Relaxed surfaces of NbTi4C4 (C2/m)

Miller indices refer to the conventional cell with roughly a = 10.2 Å, b = 3.1 Å, c = 7.5 Å, beta = 119.5°. A slab's termination, or an adsorbate's site, needn't be the most stable one. Unless it was free, the lattice is the bulk crystal's, which may come from another functional.

A (31-2) slab (20 C, 5 Nb and 20 Ti atoms), relaxed in r2SCAN:
45
Lattice="6.8702 0 0 -0.0266 6.9206 0 0 0 23.7586" pbc="T T F"
C 2.022 0.743 7.429
C 4.801 6.27 7.442
C 3.431 3.459 7.462
Ti 5.405 4.315 7.518
C 0.599 4.83 7.463
Ti 3.991 1.395 7.602
Ti 1.428 2.838 7.61
Nb 2.718 5.549 7.616
Ti 0.006 6.801 7.619
Ti 4.754 6.341 9.612
Nb 2.038 0.705 9.721
C 4.137 1.441 9.681
C 1.325 2.821 9.652
Ti 3.359 3.471 9.705
Ti 0.696 4.876 9.731
C 2.739 5.531 9.704
C 6.779 6.915 9.7
Ti 6.196 1.985 9.778
Ti 4.077 1.496 11.774
C 0.628 4.891 11.845
Ti 0.042 0.032 11.905
C 2.066 0.688 11.914
C 6.109 2.081 11.88
Nb 1.347 2.789 11.879
C 3.456 3.498 11.879
Ti 2.653 5.547 11.853
Ti 5.488 4.083 11.985
Ti 1.998 0.703 14.027
Ti 3.369 3.594 13.98
Nb 0.656 4.874 14.037
C 6.825 0.048 14.054
Ti 6.205 2.108 14.054
C 1.37 2.758 14.107
C 5.428 4.138 14.078
C 2.759 5.584 14.058
Ti 4.784 6.158 14.146
Nb 6.847 0.03 16.142
Ti 1.267 2.741 16.149
Ti 2.662 5.699 16.139
Ti 4.159 1.264 16.241
Ti 5.574 4.184 16.157
C 2.096 0.749 16.295
C 6.134 2.12 16.296
C 0.672 4.836 16.33
C 4.737 6.229 16.317

A (101) slab (20 C, 5 Nb and 20 Ti atoms), relaxed in r2SCAN:
45
Lattice="3.1023 0 0 0 15.4516 0 0 0 23.5859" pbc="T T F"
C 0 0.048 7.424
C 0 3.079 7.45
C 0 9.259 7.357
C 0 12.338 7.433
Ti 1.551 4.404 7.523
Ti 1.551 7.926 7.513
Ti 1.551 10.887 7.537
Ti 1.551 1.476 7.578
Nb 1.551 13.938 7.558
Ti 0 3.19 9.643
C 1.551 4.598 9.558
C 1.551 7.672 9.572
Nb 0 9.285 9.643
C 1.551 10.873 9.641
Ti 0 12.332 9.594
C 1.551 13.906 9.649
Ti 0 6.192 9.663
Ti 0 15.329 9.668
Ti 1.551 7.68 11.711
C 0 3.023 11.795
Nb 1.551 4.619 11.793
C 0 6.216 11.791
C 0 9.252 11.833
Ti 1.551 10.65 11.806
Ti 1.551 14.04 11.78
C 0 15.439 11.753
Ti 1.551 1.559 11.875
Ti 0 3.047 13.923
Ti 0 6.049 13.943
Ti 0 9.362 13.918
C 1.551 10.784 13.937
C 1.551 13.818 13.945
Nb 0 15.406 13.943
C 1.551 1.567 14.014
C 1.551 4.641 14.028
Ti 0 12.358 13.992
Ti 1.551 7.763 16.008
Nb 1.551 10.752 16.028
Ti 1.551 13.803 16.049
Ti 1.551 1.313 16.073
Ti 1.551 4.835 16.063
C 0 6.16 16.136
C 0 9.19 16.162
C 0 12.352 16.152
C 0 15.432 16.229

A (001) slab (8 C, 2 Nb and 8 Ti atoms), relaxed in r2SCAN:
18
Lattice="3.1023 0 0 -1.5511 5.1226 0 0 0 26.4378" pbc="T T F"
Ti 0 2.898 7.484
C 1.551 4.156 7.884
Ti 1.551 0.428 8.686
C 0 1.802 9.229
Nb 1.551 3.238 9.983
C 0 4.687 10.622
Ti 0 0.916 11.174
C 1.551 2.293 11.959
Ti 0 3.583 12.507
Ti 1.551 1.54 13.931
C 0 2.83 14.479
Ti 1.551 4.206 15.264
C 1.551 0.436 15.816
Nb 0 1.884 16.455
C 1.551 3.321 17.209
Ti 0 4.695 17.752
C 0 0.967 18.554
Ti 1.551 2.225 18.953

A (201) slab (16 C, 4 Nb and 16 Ti atoms), relaxed in r2SCAN:
36
Lattice="3.1023 0 0 1.5511 11.028 0 0 0 26.2816" pbc="T T F"
Ti 3.102 1.003 7.489
C 3.102 10.756 7.672
Ti 1.551 9.211 8.147
C 3.102 7.797 8.249
Nb 1.551 6.31 8.691
C 3.102 4.722 8.869
Ti 1.551 3.322 9.203
C 3.102 1.672 9.398
Ti 1.551 0.301 9.792
Ti 3.102 8.076 10.487
C 1.551 6.676 10.757
Ti 3.102 5.12 10.991
C 1.551 3.69 11.296
Nb 3.102 2.124 11.59
C 1.551 0.546 11.912
Ti 1.551 10.159 12.297
C 3.102 8.597 12.507
Ti 1.551 7.241 12.821
Ti 1.551 3.903 13.461
C 3.102 2.547 13.775
Ti 1.551 0.985 13.985
C 1.551 10.598 14.369
Nb 3.102 9.02 14.691
C 1.551 7.454 14.986
Ti 3.102 6.024 15.29
C 1.551 4.467 15.525
Ti 3.102 3.068 15.794
Ti 1.551 10.843 16.49
C 3.102 9.472 16.884
Ti 1.551 7.822 17.079
C 3.102 6.422 17.413
Nb 1.551 4.834 17.591
C 3.102 3.347 18.033
Ti 1.551 1.933 18.134
C 3.102 0.388 18.609
Ti 3.102 10.141 18.793

A (51-3) slab (28 C, 7 Nb and 28 Ti atoms), relaxed in r2SCAN:
63
Lattice="6.8702 0 0 -0.727 9.2662 0 0 0 25.9456" pbc="T T F"
C 2.052 7.769 7.527
Ti 3.917 8.371 7.46
C 4.799 6.565 7.815
Ti 0.054 7.078 7.878
C 0.603 5.164 8.221
Nb 2.721 5.852 8.225
Ti 5.416 4.677 8.397
C 3.443 3.836 8.538
Ti 1.416 3.28 8.842
Ti 3.997 1.935 9.146
C 2.001 1.275 9.161
C 4.098 9.186 9.373
Ti 0.034 0.499 9.489
Nb 2.001 8.497 9.646
C -0.086 7.782 9.838
Ti 4.762 7.194 9.919
C 2.745 6.409 10.226
Ti 0.707 5.78 10.404
Ti 3.364 4.404 10.725
C 1.322 3.77 10.823
Ti 6.193 2.985 11.137
C 4.136 2.422 11.167
Nb 2.042 1.711 11.383
Ti 4.768 0.417 11.501
C -0.066 1.026 11.503
C 2.033 8.953 11.848
Ti 0.018 8.32 11.993
Ti 2.66 6.963 12.287
C 0.628 6.308 12.438
C 3.458 4.95 12.805
Ti 5.484 5.556 12.765
Nb 1.347 4.262 12.973
C 6.107 3.575 13.14
Ti 4.08 2.969 13.18
C 2.066 2.217 13.508
Ti 0.034 1.562 13.658
Ti 2.676 0.205 13.953
C -0.065 8.838 14.098
C 2.761 7.499 14.442
Ti 4.797 8.108 14.445
Nb 0.653 6.814 14.563
Ti 3.372 5.54 14.809
C 5.429 6.103 14.779
C 1.373 4.755 15.122
Ti 6.201 4.121 15.22
Ti 1.988 2.745 15.541
C -0.051 2.116 15.72
Ti 4.803 1.331 16.027
C 2.78 0.742 16.108
Nb 0.693 0.028 16.3
Ti 2.66 8.026 16.457
C 4.74 8.605 16.572
Ti 5.568 6.59 16.8
C 0.693 7.25 16.784
Ti 1.279 5.245 17.104
C 6.122 4.688 17.407
Ti 4.149 3.848 17.548
Nb -0.027 2.672 17.721
C 2.092 3.361 17.725
Ti 2.641 1.447 18.068
C 4.765 1.96 18.131
C 0.642 0.756 18.418
Ti 5.648 0.153 18.486
